Relaxed surfaces of Pd4Ag5 (I4/mmm)

Miller indices refer to the conventional cell with roughly a = 8.6 Å, c = 3.9 Å. A slab's termination, or an adsorbate's site, needn't be the most stable one. Unless it was free, the lattice is the bulk crystal's, which may come from another functional.

A (301) slab (20 Ag and 16 Pd atoms), relaxed in RPBE:
36
Lattice="8.6601 0 0 4.3301 7.5634 0 0 0 21.5744" pbc="T T F"
Ag 2.877 1.66 7.231
Ag 5.783 1.66 7.231
Ag 4.33 4.167 7.202
Ag 5.811 6.707 7.176
Ag 11.509 6.707 7.176
Pd 8.66 1.688 7.287
Pd 7.263 4.188 7.301
Pd 10.057 4.188 7.301
Pd 8.66 6.65 7.34
Pd 2.927 0.005 9.604
Pd 5.733 0.005 9.604
Ag 1.463 2.532 9.614
Pd 4.33 2.505 9.629
Ag 7.198 2.532 9.614
Ag 5.791 5.036 9.601
Ag 11.53 5.036 9.601
Pd 8.66 5.065 9.633
Ag 4.33 7.558 9.573
Pd 4.33 0.885 11.945
Pd 4.33 5.888 11.941
Ag 1.463 0.858 11.961
Ag 7.198 0.858 11.961
Pd 2.927 3.384 11.971
Pd 5.733 3.384 11.971
Ag 8.66 3.396 12.002
Ag 7.2 5.917 11.973
Ag 10.121 5.917 11.973
Pd 4.33 4.303 14.234
Ag 2.877 1.73 14.343
Ag 5.783 1.73 14.343
Pd 8.66 1.702 14.287
Pd 5.727 6.765 14.274
Pd 11.593 6.765 14.274
Ag 7.179 4.247 14.398
Ag 10.141 4.247 14.398
Ag 8.66 6.786 14.372

A (301) slab with O added as an adsorbate (20 Ag, 1 O and 16 Pd atoms), relaxed in RPBE with the first 18 atoms held:
37
Lattice="8.6601 0 0 4.3301 7.5634 0 0 0 21.5744" pbc="T T F"
Ag 5.811 6.707 5.926
Ag 11.509 6.707 5.926
Ag 2.877 1.66 5.981
Ag 5.783 1.66 5.981
Pd 8.66 1.688 6.037
Ag 4.33 4.167 5.952
Pd 7.263 4.188 6.051
Pd 10.057 4.188 6.051
Pd 8.66 6.65 6.09
Ag 4.33 7.558 8.323
Pd 2.927 0.005 8.354
Pd 5.733 0.005 8.354
Ag 1.463 2.532 8.364
Pd 4.33 2.505 8.379
Ag 7.198 2.532 8.364
Ag 5.791 5.036 8.351
Ag 11.53 5.036 8.351
Pd 8.66 5.065 8.383
Ag 1.46 0.867 10.734
Pd 4.33 0.897 10.709
Ag 7.2 0.867 10.734
Pd 2.918 3.396 10.728
Pd 5.742 3.396 10.728
Pd 4.33 5.885 10.71
Ag 7.196 5.933 10.733
Ag 10.125 5.933 10.733
Ag 8.66 3.395 10.765
Pd 4.33 4.28 13
Ag 2.891 1.757 13.103
Ag 5.769 1.757 13.103
Pd 8.66 1.757 13.131
Ag 7.191 4.267 13.131
Ag 10.129 4.267 13.131
Pd 5.766 6.771 13.093
Ag 8.66 6.793 13.108
Pd 11.555 6.771 13.093
O 8.66 0.047 14.264

A (301) slab with O added as an adsorbate (20 Ag, 1 O and 16 Pd atoms), relaxed in RPBE with the first 18 atoms held:
37
Lattice="8.6601 0 0 4.3301 7.5634 0 0 0 21.5744" pbc="T T F"
Ag 5.811 6.707 5.926
Ag 11.509 6.707 5.926
Ag 2.877 1.66 5.981
Ag 5.783 1.66 5.981
Pd 8.66 1.688 6.037
Ag 4.33 4.167 5.952
Pd 7.263 4.188 6.051
Pd 10.057 4.188 6.051
Pd 8.66 6.65 6.09
Ag 4.33 7.558 8.323
Pd 2.927 0.005 8.354
Pd 5.733 0.005 8.354
Ag 1.463 2.532 8.364
Pd 4.33 2.505 8.379
Ag 7.198 2.532 8.364
Ag 5.791 5.036 8.351
Ag 11.53 5.036 8.351
Pd 8.66 5.065 8.383
Ag 1.466 0.853 10.733
Pd 4.33 0.891 10.718
Ag 7.194 0.853 10.733
Pd 2.929 3.389 10.746
Pd 5.731 3.389 10.746
Ag 8.66 3.403 10.742
Pd 4.33 5.891 10.678
Ag 7.199 5.929 10.741
Ag 10.121 5.929 10.741
Pd 8.66 1.743 13.035
Pd 4.33 4.296 13.029
Ag 2.889 1.742 13.105
Ag 5.771 1.742 13.105
Pd 5.792 6.816 13.134
Ag 8.66 6.804 13.129
Pd 11.528 6.816 13.134
Ag 7.208 4.241 13.152
Ag 10.112 4.241 13.152
O 4.33 5.926 14.236

A (301) slab with O added as an adsorbate (20 Ag, 1 O and 16 Pd atoms), relaxed in RPBE with the first 18 atoms held:
37
Lattice="8.6601 0 0 4.3301 7.5634 0 0 0 21.5744" pbc="T T F"
Ag 5.811 6.707 5.926
Ag 11.509 6.707 5.926
Ag 2.877 1.66 5.981
Ag 5.783 1.66 5.981
Pd 8.66 1.688 6.037
Ag 4.33 4.167 5.952
Pd 7.263 4.188 6.051
Pd 10.057 4.188 6.051
Pd 8.66 6.65 6.09
Ag 4.33 7.558 8.323
Pd 2.927 0.005 8.354
Pd 5.733 0.005 8.354
Ag 1.463 2.532 8.364
Pd 4.33 2.505 8.379
Ag 7.198 2.532 8.364
Ag 5.791 5.036 8.351
Ag 11.53 5.036 8.351
Pd 8.66 5.065 8.383
Ag 7.176 0.846 10.728
Ag 1.452 0.864 10.707
Pd 4.323 0.883 10.715
Pd 2.917 3.388 10.737
Pd 4.328 5.892 10.692
Ag 7.198 5.912 10.725
Pd 5.707 3.38 10.759
Ag 8.653 3.4 10.775
Ag 10.119 5.909 10.755
Pd 8.612 1.681 13.026
Pd 4.31 4.293 13.01
Pd 5.752 6.793 13.018
Ag 2.856 1.712 13.096
Ag 5.756 1.718 13.117
Ag 8.632 6.779 13.137
Pd 11.57 6.79 13.123
Ag 7.148 4.234 13.161
Ag 10.019 4.17 13.248
O 3.082 5.18 14.32

A (301) slab with O2H added as an adsorbate (20 Ag, 1 H, 2 O and 16 Pd atoms), relaxed in RPBE with the first 18 atoms held:
39
Lattice="8.6601 0 0 4.3301 7.5634 0 0 0 21.5744" pbc="T T F"
Ag 5.811 6.707 5.926
Ag 11.509 6.707 5.926
Ag 2.877 1.66 5.981
Ag 5.783 1.66 5.981
Pd 8.66 1.688 6.037
Ag 4.33 4.167 5.952
Pd 7.263 4.188 6.051
Pd 10.057 4.188 6.051
Pd 8.66 6.65 6.09
Ag 4.33 7.558 8.323
Pd 2.927 0.005 8.354
Pd 5.733 0.005 8.354
Ag 1.463 2.532 8.364
Pd 4.33 2.505 8.379
Ag 7.198 2.532 8.364
Ag 5.791 5.036 8.351
Ag 11.53 5.036 8.351
Pd 8.66 5.065 8.383
Ag 1.464 0.85 10.734
Pd 4.326 0.893 10.718
Ag 7.191 0.86 10.713
Pd 2.926 3.388 10.737
Pd 5.732 3.389 10.733
Ag 8.66 3.4 10.749
Ag 7.196 5.924 10.738
Ag 10.118 5.919 10.724
Pd 4.353 5.901 10.754
Pd 8.631 1.711 13.029
Pd 4.301 4.294 13.008
Pd 11.547 6.772 13.031
Ag 2.861 1.748 13.116
Ag 5.765 1.728 13.112
Ag 7.173 4.22 13.146
Ag 8.658 6.779 13.134
Ag 10.119 4.25 13.166
Pd 5.68 6.742 13.152
O 6.066 6.667 15.141
O 1.949 0.411 15.743
H 1.051 0.613 16.079

A (301) slab with O2H added as an adsorbate (20 Ag, 1 H, 2 O and 16 Pd atoms), relaxed in RPBE with the first 18 atoms held:
39
Lattice="8.6601 0 0 4.3301 7.5634 0 0 0 21.5744" pbc="T T F"
Ag 5.811 6.707 5.926
Ag 11.509 6.707 5.926
Ag 2.877 1.66 5.981
Ag 5.783 1.66 5.981
Pd 8.66 1.688 6.037
Ag 4.33 4.167 5.952
Pd 7.263 4.188 6.051
Pd 10.057 4.188 6.051
Pd 8.66 6.65 6.09
Ag 4.33 7.558 8.323
Pd 2.927 0.005 8.354
Pd 5.733 0.005 8.354
Ag 1.463 2.532 8.364
Pd 4.33 2.505 8.379
Ag 7.198 2.532 8.364
Ag 5.791 5.036 8.351
Ag 11.53 5.036 8.351
Pd 8.66 5.065 8.383
Ag 1.45 0.864 10.733
Pd 4.324 0.893 10.701
Ag 7.199 0.865 10.73
Pd 2.915 3.391 10.727
Pd 5.735 3.396 10.724
Pd 4.323 5.89 10.715
Ag 7.193 5.926 10.73
Ag 10.132 5.93 10.744
Ag 8.661 3.387 10.776
Pd 4.328 4.292 12.992
Pd 5.784 6.752 13.047
Pd 8.643 1.74 13.123
Ag 2.877 1.752 13.095
Ag 5.745 1.767 13.085
Ag 10.139 4.266 13.147
Ag 8.664 6.794 13.132
Pd 11.581 6.791 13.084
Ag 7.185 4.264 13.159
O 8.041 0.412 14.796
O 4.894 7.229 15.354
H 1.053 0.405 15.767

A (301) slab with O2H added as an adsorbate (20 Ag, 1 H, 2 O and 16 Pd atoms), relaxed in RPBE with the first 18 atoms held:
39
Lattice="8.6601 0 0 4.3301 7.5634 0 0 0 21.5744" pbc="T T F"
Ag 5.811 6.707 5.926
Ag 11.509 6.707 5.926
Ag 2.877 1.66 5.981
Ag 5.783 1.66 5.981
Pd 8.66 1.688 6.037
Ag 4.33 4.167 5.952
Pd 7.263 4.188 6.051
Pd 10.057 4.188 6.051
Pd 8.66 6.65 6.09
Ag 4.33 7.558 8.323
Pd 2.927 0.005 8.354
Pd 5.733 0.005 8.354
Ag 1.463 2.532 8.364
Pd 4.33 2.505 8.379
Ag 7.198 2.532 8.364
Ag 5.791 5.036 8.351
Ag 11.53 5.036 8.351
Pd 8.66 5.065 8.383
Ag 1.463 0.859 10.711
Pd 4.331 0.894 10.718
Ag 7.199 0.856 10.715
Pd 2.933 3.39 10.748
Pd 4.33 5.86 10.737
Ag 7.203 5.918 10.726
Ag 10.119 5.921 10.724
Pd 5.726 3.392 10.757
Ag 8.657 3.395 10.754
Pd 8.661 1.707 13.042
Pd 5.74 6.787 13.02
Pd 11.579 6.781 13.03
Ag 2.866 1.72 13.109
Ag 5.795 1.716 13.106
Pd 4.33 4.327 13.112
Ag 10.121 4.251 13.146
Ag 8.658 6.788 13.144
Ag 7.198 4.251 13.165
O 4.201 4.164 15.13
O 5.472 4.342 15.803
H 5.404 5.274 16.095
